Relaxed structures from a DFT study of Au on Rh's site at the 1/2⟨110⟩ edge dislocation in Rh (Fm-3m)

They can include metastable forms and reference structures, such as a clean host or a free molecule. Learned potentials proposed many of the starting structures, and made any amorphous part.

The defect in the dipole's cell (AuRh743), relaxed in PBEsol with the first 504 atoms held:
744
Lattice="41.6992 0 0 0.0692 26.1953 2.3156 0 0 9.2623" pbc="T T T"
Rh 36.153 1.019 0.745
Rh 14 1.176 0.719
Rh 38.925 1.153 0.724
Rh 0.006 1.285 0.7
Rh 11.214 1.309 0.691
Rh 2.791 1.379 0.671
Rh 5.601 1.407 0.656
Rh 8.422 1.389 0.664
Rh 22.491 7.32 0.716
Rh 25.157 7.276 0.715
Rh 27.825 7.275 0.715
Rh 30.493 7.317 0.715
Rh 19.832 7.403 0.717
Rh 33.156 7.396 0.716
Rh 17.188 7.516 0.725
Rh 35.806 7.503 0.72
Rh 38.43 7.634 0.739
Rh 27.861 0.737 0.801
Rh 30.628 0.792 0.788
Rh 33.389 0.894 0.767
Rh 14.578 7.658 0.751
Rh 12.017 7.824 0.811
Rh 41.007 7.792 0.788
Rh 1.848 7.905 0.868
Rh 4.384 7.889 0.949
Rh 9.481 7.899 0.9
Rh 6.939 7.875 0.963
Rh 7.033 3.547 1.344
Rh 12.718 3.399 1.441
Rh 1.308 3.503 1.411
Rh 9.903 3.521 1.391
Rh 4.162 3.551 1.354
Rh 23.738 2.932 1.529
Rh 26.478 2.904 1.532
Rh 29.216 2.93 1.529
Rh 20.998 3.008 1.517
Rh 31.953 3.004 1.519
Rh 18.252 3.119 1.499
Rh 34.696 3.109 1.502
Rh 37.447 3.234 1.481
Rh 15.493 3.253 1.474
Rh 40.213 3.371 1.452
Rh 29.138 9.481 1.477
Rh 31.776 9.541 1.483
Rh 34.407 9.638 1.492
Rh 37.022 9.764 1.509
Rh 13.395 9.936 1.548
Rh 39.62 9.91 1.537
Rh 34.248 16.243 1.51
Rh 36.844 16.389 1.54
Rh 0.509 10.043 1.577
Rh 3.093 10.103 1.615
Rh 5.663 10.103 1.632
Rh 8.229 10.099 1.623
Rh 10.809 10.058 1.59
Rh 39.457 16.518 1.558
Rh 0.388 16.619 1.567
Rh 3.026 16.684 1.574
Rh 5.665 16.708 1.577
Rh 8.304 16.691 1.575
Rh 5.607 5.671 1.94
Rh 2.731 5.662 2.002
Rh 8.459 5.662 1.965
Rh 11.401 5.601 2.108
Rh 16.992 5.339 2.244
Rh 35.967 5.327 2.25
Rh 14.24 5.472 2.208
Rh 38.702 5.452 2.223
Rh 41.498 5.583 2.156
Rh 30.432 11.698 2.241
Rh 7.062 25.436 2.25
Rh 22.426 5.138 2.272
Rh 25.132 5.09 2.277
Rh 27.836 5.09 2.277
Rh 30.541 5.136 2.273
Rh 19.714 5.225 2.262
Rh 33.25 5.219 2.264
Rh 33.052 11.78 2.257
Rh 35.662 11.901 2.276
Rh 38.263 12.043 2.299
Rh 12.157 12.201 2.336
Rh 40.862 12.181 2.328
Rh 32.866 18.359 2.256
Rh 35.438 18.519 2.309
Rh 38.056 18.652 2.33
Rh 1.667 18.846 2.336
Rh 40.704 18.763 2.335
Rh 4.334 18.893 2.336
Rh 7.002 18.897 2.336
Rh 9.669 18.858 2.336
Rh 34.92 25 2.33
Rh 37.693 25.135 2.309
Rh 12.598 25.284 2.283
Rh 40.458 25.262 2.287
Rh 1.52 25.368 2.266
Rh 4.286 25.429 2.251
Rh 9.834 25.385 2.261
Rh 1.765 12.274 2.36
Rh 4.365 12.309 2.383
Rh 6.959 12.308 2.386
Rh 9.555 12.281 2.368
Rh 32.139 24.871 2.355
Rh 15.391 1.105 3.046
Rh 37.538 1.086 3.05
Rh 12.607 1.247 3.021
Rh 40.314 1.221 3.028
Rh 1.398 1.339 3
Rh 4.191 1.401 2.976
Rh 7.014 1.404 2.972
Rh 9.82 1.358 2.991
Rh 23.824 7.293 3.031
Rh 26.491 7.27 3.03
Rh 29.16 7.291 3.031
Rh 21.16 7.357 3.032
Rh 31.826 7.352 3.031
Rh 34.484 7.447 3.033
Rh 18.507 7.456 3.035
Rh 15.878 7.583 3.05
Rh 37.122 7.566 3.042
Rh 31.704 13.924 3.019
Rh 34.305 14.039 3.05
Rh 29.246 0.758 3.112
Rh 32.009 0.839 3.093
Rh 34.77 0.955 3.071
Rh 13.291 7.742 3.093
Rh 39.725 7.71 3.074
Rh 0.58 7.864 3.14
Rh 36.904 14.182 3.078
Rh 39.507 14.319 3.099
Rh 0.423 14.427 3.116
Rh 10.9 14.44 3.12
Rh 3.044 14.491 3.131
Rh 5.663 14.512 3.139
Rh 8.281 14.496 3.134
Rh 36.52 20.767 3.131
Rh 39.245 20.887 3.111
Rh 0.26 20.987 3.099
Rh 2.967 21.057 3.092
Rh 5.671 21.086 3.089
Rh 8.376 21.067 3.091
Rh 3.115 7.908 3.229
Rh 10.748 7.88 3.169
Rh 33.753 20.635 3.176
Rh 5.66 7.875 3.282
Rh 8.213 7.888 3.255
Rh 2.727 3.541 3.696
Rh 5.598 3.55 3.658
Rh 8.47 3.543 3.677
Rh 11.318 3.47 3.736
Rh 25.108 2.911 3.847
Rh 27.847 2.91 3.847
Rh 22.369 2.965 3.84
Rh 30.584 2.962 3.841
Rh 19.627 3.06 3.824
Rh 33.324 3.054 3.827
Rh 16.875 3.184 3.803
Rh 36.07 3.17 3.808
Rh 14.108 3.325 3.774
Rh 38.828 3.302 3.783
Rh 41.604 3.441 3.75
Rh 27.818 9.467 3.79
Rh 30.457 9.506 3.795
Rh 33.093 9.586 3.803
Rh 35.717 9.698 3.815
Rh 38.323 9.835 3.837
Rh 14.689 9.859 3.846
Rh 32.954 16.171 3.806
Rh 35.545 16.317 3.842
Rh 1.567 23.199 3.843
Rh 9.782 23.215 3.841
Rh 4.304 23.256 3.836
Rh 7.043 23.263 3.835
Rh 12.102 10.006 3.884
Rh 40.914 9.983 3.872
Rh 1.802 10.084 3.913
Rh 4.38 10.106 3.942
Rh 6.945 10.101 3.946
Rh 9.517 10.087 3.924
Rh 38.149 16.457 3.866
Rh 40.77 16.573 3.879
Rh 1.706 16.656 3.886
Rh 4.346 16.701 3.892
Rh 6.985 16.704 3.892
Rh 9.623 16.667 3.887
Rh 32.239 22.713 3.938
Rh 35.018 22.852 3.903
Rh 37.778 22.985 3.877
Rh 40.526 23.104 3.858
Rh 9.921 5.642 4.338
Rh 4.181 5.672 4.271
Rh 7.027 5.668 4.258
Rh 1.252 5.631 4.398
Rh 15.623 5.404 4.545
Rh 12.839 5.542 4.488
Rh 40.089 5.519 4.515
Rh 23.779 5.109 4.591
Rh 26.484 5.084 4.593
Rh 29.188 5.107 4.591
Rh 21.071 5.178 4.583
Rh 31.895 5.173 4.585
Rh 18.355 5.279 4.57
Rh 34.607 5.27 4.573
Rh 37.33 5.388 4.554
Rh 31.743 11.733 4.564
Rh 34.359 11.836 4.581
Rh 36.964 11.971 4.602
Rh 39.562 12.115 4.629
Rh 34.145 18.441 4.602
Rh 36.742 18.589 4.638
Rh 39.378 18.711 4.65
Rh 36.308 25.068 4.635
Rh 39.076 25.2 4.614
Rh 0.14 25.319 4.592
Rh 11.216 25.34 4.587
Rh 2.901 25.405 4.573
Rh 5.673 25.44 4.565
Rh 8.449 25.417 4.569
Rh 0.464 12.235 4.659
Rh 10.856 12.248 4.668
Rh 3.066 12.298 4.689
Rh 5.662 12.311 4.703
Rh 8.256 12.3 4.695
Rh 0.334 18.808 4.651
Rh 3 18.874 4.652
Rh 5.669 18.9 4.652
Rh 8.336 18.883 4.652
Rh 30.748 24.82 4.686
Rh 33.53 24.933 4.658
Rh 0.006 1.285 5.331
Rh 11.214 1.309 5.322
Rh 2.791 1.379 5.302
Rh 5.601 1.407 5.287
Rh 8.422 1.389 5.295
Rh 22.491 7.32 5.347
Rh 25.157 7.276 5.346
Rh 27.825 7.275 5.346
Rh 30.493 7.317 5.347
Rh 19.832 7.403 5.348
Rh 33.156 7.396 5.347
Rh 27.861 0.737 5.432
Rh 30.628 0.792 5.419
Rh 33.389 0.894 5.398
Rh 36.153 1.019 5.376
Rh 14 1.176 5.35
Rh 38.925 1.153 5.355
Rh 17.188 7.516 5.356
Rh 35.806 7.503 5.351
Rh 38.43 7.634 5.37
Rh 14.578 7.658 5.382
Rh 12.017 7.824 5.443
Rh 41.007 7.792 5.419
Rh 33.005 13.975 5.351
Rh 35.604 14.11 5.38
Rh 38.204 14.253 5.405
Rh 40.813 14.378 5.423
Rh 1.733 14.465 5.44
Rh 9.59 14.474 5.443
Rh 37.885 20.829 5.435
Rh 40.603 20.94 5.42
Rh 1.614 21.026 5.41
Rh 9.729 21.04 5.409
Rh 4.32 21.077 5.406
Rh 7.023 21.083 5.405
Rh 1.848 7.905 5.5
Rh 9.481 7.899 5.531
Rh 4.354 14.506 5.452
Rh 6.972 14.509 5.454
Rh 32.336 20.574 5.542
Rh 35.145 20.702 5.464
Rh 4.384 7.889 5.58
Rh 6.939 7.875 5.594
Rh 1.308 3.503 6.042
Rh 7.033 3.547 5.975
Rh 9.903 3.521 6.022
Rh 4.162 3.551 5.985
Rh 20.998 3.008 6.148
Rh 18.252 3.119 6.13
Rh 34.696 3.109 6.133
Rh 37.447 3.234 6.112
Rh 15.493 3.252 6.105
Rh 12.718 3.399 6.072
Rh 40.213 3.371 6.083
Rh 29.138 9.481 6.108
Rh 31.776 9.541 6.114
Rh 34.407 9.638 6.123
Rh 37.022 9.764 6.14
Rh 34.248 16.243 6.141
Rh 5.673 23.266 6.15
Rh 23.738 2.932 6.16
Rh 26.478 2.904 6.163
Rh 29.216 2.93 6.161
Rh 31.953 3.004 6.15
Rh 13.395 9.936 6.179
Rh 39.62 9.91 6.169
Rh 0.509 10.043 6.208
Rh 3.093 10.103 6.246
Rh 10.809 10.058 6.221
Rh 36.844 16.389 6.171
Rh 39.457 16.518 6.189
Rh 0.388 16.619 6.198
Rh 3.026 16.684 6.205
Rh 5.665 16.708 6.208
Rh 8.304 16.691 6.206
Rh 33.633 22.782 6.235
Rh 36.4 22.92 6.205
Rh 39.153 23.047 6.183
Rh 0.198 23.155 6.166
Rh 2.935 23.233 6.154
Rh 8.413 23.245 6.153
Rh 11.152 23.174 6.163
Rh 5.663 10.103 6.263
Rh 8.229 10.099 6.254
Rh 2.731 5.662 6.633
Rh 5.607 5.671 6.571
Rh 8.459 5.662 6.597
Rh 11.401 5.601 6.739
Rh 14.24 5.472 6.839
Rh 41.498 5.583 6.787
Rh 22.426 5.138 6.903
Rh 25.132 5.09 6.908
Rh 27.836 5.09 6.908
Rh 30.541 5.136 6.904
Rh 19.714 5.225 6.893
Rh 33.25 5.219 6.895
Rh 16.992 5.339 6.875
Rh 35.967 5.327 6.881
Rh 38.702 5.452 6.854
Rh 30.432 11.698 6.872
Rh 33.052 11.78 6.888
Rh 35.662 11.901 6.907
Rh 38.263 12.043 6.93
Rh 32.866 18.359 6.887
Rh 35.438 18.519 6.94
Rh 37.693 25.135 6.94
Rh 12.598 25.284 6.914
Rh 40.458 25.262 6.919
Rh 1.52 25.368 6.897
Rh 4.286 25.429 6.883
Rh 7.062 25.436 6.881
Rh 9.834 25.385 6.892
Rh 12.157 12.201 6.967
Rh 40.862 12.181 6.959
Rh 1.765 12.274 6.991
Rh 4.365 12.309 7.014
Rh 6.959 12.308 7.017
Rh 9.555 12.281 6.999
Rh 38.056 18.652 6.961
Rh 1.667 18.846 6.967
Rh 40.704 18.763 6.967
Rh 4.334 18.893 6.967
Rh 7.002 18.897 6.967
Rh 9.669 18.858 6.967
Rh 32.139 24.871 6.986
Rh 34.92 25 6.961
Rh 1.398 1.339 7.631
Rh 4.191 1.401 7.607
Rh 7.014 1.404 7.603
Rh 9.82 1.358 7.622
Rh 31.704 13.924 7.65
Rh 29.246 0.758 7.742
Rh 32.009 0.839 7.724
Rh 34.77 0.955 7.702
Rh 15.391 1.105 7.677
Rh 37.538 1.086 7.681
Rh 12.607 1.247 7.652
Rh 40.314 1.221 7.659
Rh 23.824 7.293 7.662
Rh 26.491 7.27 7.661
Rh 29.16 7.291 7.662
Rh 21.16 7.357 7.663
Rh 31.826 7.352 7.662
Rh 34.484 7.447 7.663
Rh 18.507 7.456 7.666
Rh 15.878 7.583 7.681
Rh 37.122 7.566 7.673
Rh 13.291 7.742 7.723
Rh 39.725 7.71 7.705
Rh 34.305 14.039 7.682
Rh 36.904 14.182 7.709
Rh 39.507 14.319 7.73
Rh 0.423 14.427 7.747
Rh 39.245 20.887 7.742
Rh 0.26 20.987 7.73
Rh 2.967 21.057 7.723
Rh 5.671 21.086 7.721
Rh 8.376 21.067 7.722
Rh 0.58 7.864 7.771
Rh 10.748 7.88 7.8
Rh 10.9 14.44 7.751
Rh 3.044 14.491 7.762
Rh 5.663 14.512 7.77
Rh 8.281 14.496 7.765
Rh 33.753 20.635 7.808
Rh 36.52 20.767 7.763
Rh 3.115 7.909 7.86
Rh 5.66 7.875 7.913
Rh 8.213 7.888 7.885
Rh 2.727 3.541 8.327
Rh 5.598 3.55 8.288
Rh 8.47 3.543 8.308
Rh 16.874 3.183 8.434
Rh 36.07 3.17 8.439
Rh 14.108 3.325 8.405
Rh 38.828 3.302 8.414
Rh 41.604 3.441 8.381
Rh 11.318 3.469 8.366
Rh 27.818 9.467 8.421
Rh 30.457 9.506 8.426
Rh 33.093 9.586 8.434
Rh 35.717 9.698 8.446
Rh 32.954 16.171 8.437
Rh 25.108 2.911 8.478
Rh 27.847 2.91 8.478
Rh 22.369 2.965 8.471
Rh 30.584 2.962 8.472
Rh 19.627 3.06 8.455
Rh 33.324 3.054 8.457
Rh 38.323 9.835 8.468
Rh 14.689 9.859 8.477
Rh 12.102 10.006 8.515
Rh 40.914 9.983 8.503
Rh 1.802 10.084 8.544
Rh 35.545 16.317 8.473
Rh 38.149 16.457 8.497
Rh 40.77 16.573 8.51
Rh 1.706 16.656 8.517
Rh 4.346 16.701 8.523
Rh 6.985 16.704 8.523
Rh 9.623 16.667 8.518
Rh 35.018 22.852 8.534
Rh 37.778 22.985 8.508
Rh 40.526 23.104 8.489
Rh 1.567 23.199 8.474
Rh 9.782 23.215 8.472
Rh 4.304 23.256 8.467
Rh 7.043 23.263 8.466
Rh 4.38 10.106 8.573
Rh 6.945 10.101 8.577
Rh 9.517 10.087 8.555
Rh 32.239 22.713 8.569
Rh 4.181 5.672 8.902
Rh 7.027 5.668 8.889
Rh 1.251 5.631 9.029
Rh 9.921 5.642 8.969
Rh 12.839 5.542 9.119
Rh 40.089 5.519 9.145
Rh 23.779 5.109 9.221
Rh 26.484 5.084 9.224
Rh 29.188 5.107 9.222
Rh 21.071 5.178 9.214
Rh 31.895 5.173 9.216
Rh 18.355 5.279 9.201
Rh 34.607 5.27 9.204
Rh 15.623 5.404 9.176
Rh 37.33 5.388 9.185
Rh 31.743 11.733 9.195
Rh 34.359 11.836 9.212
Rh 36.964 11.971 9.233
Rh 34.145 18.441 9.233
Rh 39.076 25.2 9.245
Rh 0.14 25.319 9.223
Rh 11.216 25.34 9.218
Rh 2.901 25.405 9.204
Rh 5.673 25.44 9.196
Rh 8.449 25.417 9.2
Rh 39.562 12.115 9.259
Rh 0.464 12.235 9.29
Rh 10.856 12.248 9.299
Rh 3.066 12.298 9.32
Rh 5.662 12.311 9.334
Rh 8.256 12.3 9.326
Rh 36.742 18.589 9.269
Rh 39.378 18.711 9.28
Rh 0.334 18.808 9.282
Rh 3 18.874 9.282
Rh 5.669 18.9 9.283
Rh 8.336 18.883 9.282
Rh 30.748 24.82 9.317
Rh 33.53 24.933 9.288
Rh 36.308 25.068 9.266
Rh 33.005 13.975 9.982
Rh 35.604 14.11 10.011
Rh 38.204 14.253 10.035
Rh 1.614 21.026 10.041
Rh 9.729 21.04 10.04
Rh 4.32 21.078 10.036
Rh 7.023 21.083 10.036
Rh 40.813 14.378 10.054
Rh 1.733 14.465 10.071
Rh 4.354 14.506 10.083
Rh 6.972 14.509 10.085
Rh 9.59 14.474 10.074
Rh 35.145 20.702 10.095
Rh 37.885 20.829 10.066
Rh 40.603 20.94 10.051
Rh 32.336 20.574 10.173
Rh 36.4 22.92 10.836
Rh 39.153 23.047 10.813
Rh 0.198 23.155 10.796
Rh 2.935 23.233 10.785
Rh 8.413 23.245 10.784
Rh 11.152 23.174 10.794
Rh 5.673 23.266 10.781
Rh 33.633 22.782 10.866
Rh 16.776 1.037 0.744
Rh 25.086 0.74 0.8
Rh 22.315 0.799 0.785
Rh 19.548 0.902 0.765
Rh 23.939 16.073 1.428
Rh 29.08 16.064 1.432
Rh 21.224 9.545 1.485
Rh 23.86 9.483 1.478
Rh 26.499 9.461 1.474
Rh 18.596 9.647 1.496
Rh 15.987 9.781 1.516
Rh 21.357 16.096 1.487
Rh 31.662 16.115 1.469
Rh 18.776 16.254 1.506
Rh 16.178 16.403 1.539
Rh 13.567 16.534 1.557
Rh 10.94 16.633 1.567
Rh 25.239 18.292 2.092
Rh 27.793 18.282 2.096
Rh 22.576 11.7 2.241
Rh 25.195 11.662 2.23
Rh 27.813 11.661 2.23
Rh 22.705 18.267 2.199
Rh 30.33 18.261 2.17
Rh 19.958 11.783 2.259
Rh 17.351 11.914 2.279
Rh 14.753 12.064 2.305
Rh 20.139 18.367 2.284
Rh 17.583 18.532 2.308
Rh 14.97 18.669 2.329
Rh 12.328 18.779 2.334
Rh 18.143 25.015 2.33
Rh 15.367 25.155 2.306
Rh 23.725 24.794 2.383
Rh 26.542 24.765 2.394
Rh 29.354 24.785 2.382
Rh 20.932 24.881 2.356
Rh 21.312 13.927 3.02
Rh 23.913 13.871 2.991
Rh 26.508 13.857 2.979
Rh 29.103 13.868 2.99
Rh 26.475 0.732 3.117
Rh 20.932 0.845 3.091
Rh 23.699 0.762 3.11
Rh 18.165 0.966 3.069
Rh 18.712 14.047 3.051
Rh 16.115 14.197 3.079
Rh 13.513 14.337 3.101
Rh 16.522 20.784 3.135
Rh 13.796 20.906 3.111
Rh 11.083 21.004 3.098
Rh 19.292 20.653 3.19
Rh 22.197 20.546 3.313
Rh 30.874 20.53 3.304
Rh 25.113 20.505 3.414
Rh 27.957 20.498 3.413
Rh 25.229 16.065 3.735
Rh 27.794 16.063 3.737
Rh 22.541 9.509 3.797
Rh 25.179 9.467 3.791
Rh 19.909 9.592 3.806
Rh 17.289 9.711 3.82
Rh 22.655 16.081 3.769
Rh 30.37 16.079 3.764
Rh 20.067 16.175 3.808
Rh 17.476 16.326 3.84
Rh 14.875 16.472 3.865
Rh 12.255 16.588 3.879
Rh 20.823 22.724 3.94
Rh 18.032 22.868 3.908
Rh 15.272 23.004 3.878
Rh 12.523 23.124 3.856
Rh 23.668 22.637 3.993
Rh 26.54 22.622 4.021
Rh 29.41 22.625 3.992
Rh 23.97 18.275 4.439
Rh 26.518 18.295 4.396
Rh 29.063 18.264 4.442
Rh 23.886 11.675 4.549
Rh 26.503 11.657 4.544
Rh 29.122 11.674 4.55
Rh 21.429 18.304 4.519
Rh 31.597 18.293 4.532
Rh 21.267 11.741 4.563
Rh 18.652 11.844 4.583
Rh 16.051 11.986 4.607
Rh 13.455 12.137 4.636
Rh 18.876 18.448 4.595
Rh 16.283 18.603 4.635
Rh 13.654 18.727 4.648
Rh 16.753 25.086 4.634
Rh 13.981 25.222 4.61
Rh 11 18.823 4.651
Rh 22.326 24.827 4.686
Rh 25.131 24.772 4.706
Rh 27.952 24.767 4.706
Rh 19.537 24.943 4.658
Rh 22.614 13.891 5.32
Rh 25.212 13.862 5.297
Rh 27.805 13.858 5.297
Rh 30.404 13.888 5.318
Rh 25.087 0.741 5.431
Rh 22.315 0.798 5.418
Rh 19.549 0.902 5.396
Rh 16.779 1.034 5.373
Rh 20.011 13.98 5.351
Rh 17.412 14.12 5.379
Rh 14.815 14.27 5.406
Rh 12.207 14.394 5.426
Rh 15.159 20.847 5.437
Rh 12.439 20.958 5.419
Rh 17.905 20.717 5.472
Rh 20.74 20.59 5.557
Rh 23.682 20.523 5.688
Rh 26.536 20.501 5.737
Rh 29.4 20.504 5.692
Rh 26.513 16.065 6.049
Rh 21.224 9.545 6.116
Rh 23.861 9.483 6.108
Rh 26.499 9.461 6.105
Rh 18.596 9.647 6.127
Rh 15.987 9.781 6.147
Rh 21.362 16.124 6.102
Rh 23.947 16.069 6.064
Rh 29.081 16.064 6.063
Rh 31.662 16.115 6.1
Rh 18.771 16.246 6.139
Rh 16.178 16.403 6.17
Rh 13.567 16.535 6.188
Rh 10.94 16.633 6.198
Rh 19.427 22.79 6.237
Rh 16.652 22.936 6.206
Rh 13.897 23.066 6.181
Rh 25.11 22.629 6.33
Rh 27.976 22.62 6.33
Rh 22.241 22.672 6.281
Rh 30.833 22.655 6.278
Rh 25.245 18.291 6.721
Rh 27.796 18.284 6.724
Rh 22.712 18.289 6.754
Rh 30.331 18.261 6.802
Rh 20.151 18.36 6.844
Rh 22.576 11.698 6.872
Rh 25.193 11.664 6.861
Rh 27.812 11.66 6.86
Rh 19.958 11.781 6.888
Rh 17.351 11.917 6.911
Rh 14.753 12.062 6.936
Rh 17.59 18.528 6.933
Rh 15.366 25.154 6.937
Rh 14.972 18.668 6.958
Rh 12.329 18.779 6.966
Rh 23.726 24.794 7.013
Rh 26.543 24.766 7.025
Rh 29.355 24.785 7.014
Rh 20.93 24.882 6.985
Rh 18.145 25.012 6.96
Rh 21.312 13.923 7.649
Rh 23.914 13.871 7.622
Rh 26.51 13.855 7.61
Rh 29.103 13.867 7.621
Rh 26.476 0.733 7.749
Rh 20.932 0.846 7.723
Rh 23.7 0.762 7.741
Rh 18.164 0.967 7.701
Rh 18.709 14.037 7.68
Rh 16.114 14.196 7.71
Rh 13.513 14.337 7.732
Rh 13.798 20.905 7.742
Rh 11.084 21.004 7.729
Rh 19.309 20.638 7.819
Rh 16.526 20.782 7.766
Rh 30.873 20.53 7.936
Rh 22.23 20.597 7.921
Rh 25.109 20.506 8.045
Rh 27.959 20.498 8.043
Rh 22.541 9.509 8.428
Rh 25.179 9.467 8.421
Rh 19.908 9.591 8.436
Rh 20.054 16.135 8.428
Rh 22.662 16.064 8.383
Rh 25.234 16.062 8.367
Rh 27.798 16.061 8.368
Rh 30.37 16.08 8.396
Rh 17.288 9.71 8.45
Rh 17.476 16.326 8.47
Rh 14.874 16.471 8.496
Rh 12.255 16.589 8.51
Rh 18.038 22.863 8.534
Rh 15.274 23.003 8.508
Rh 12.523 23.124 8.487
Rh 23.687 22.649 8.631
Rh 29.41 22.625 8.623
Rh 20.823 22.729 8.571
Rh 26.541 22.622 8.654
Rh 26.524 18.292 9.029
Rh 24.005 18.271 9.059
Rh 29.065 18.264 9.073
Rh 21.266 11.737 9.196
Rh 23.886 11.674 9.181
Rh 26.504 11.656 9.175
Rh 29.122 11.674 9.181
Rh 18.652 11.841 9.215
Rh 16.05 11.987 9.238
Rh 31.599 18.293 9.163
Rh 18.842 18.44 9.236
Au 21.435 18.351 9.155
Rh 13.981 25.221 9.241
Rh 13.455 12.137 9.267
Rh 16.28 18.603 9.265
Rh 13.655 18.727 9.279
Rh 10.998 18.823 9.282
Rh 22.326 24.83 9.316
Rh 25.134 24.776 9.339
Rh 27.953 24.768 9.338
Rh 19.536 24.947 9.288
Rh 16.754 25.084 9.263
Rh 25.211 13.86 9.929
Rh 27.804 13.859 9.929
Rh 30.403 13.888 9.95
Rh 22.613 13.889 9.95
Rh 20.01 13.975 9.983
Rh 17.413 14.121 10.013
Rh 14.816 14.271 10.038
Rh 12.438 20.958 10.05
Rh 12.207 14.394 10.057
Rh 17.907 20.719 10.102
Rh 15.156 20.847 10.068
Rh 20.701 20.644 10.21
Rh 23.672 20.51 10.33
Rh 29.398 20.504 10.325
Rh 26.535 20.5 10.368
Rh 26.511 16.065 10.681
Rh 16.651 22.937 10.836
Rh 13.897 23.066 10.813
Rh 22.249 22.672 10.913
Rh 30.833 22.655 10.909
Rh 19.42 22.803 10.873
Rh 25.104 22.625 10.964
Rh 27.975 22.62 10.961
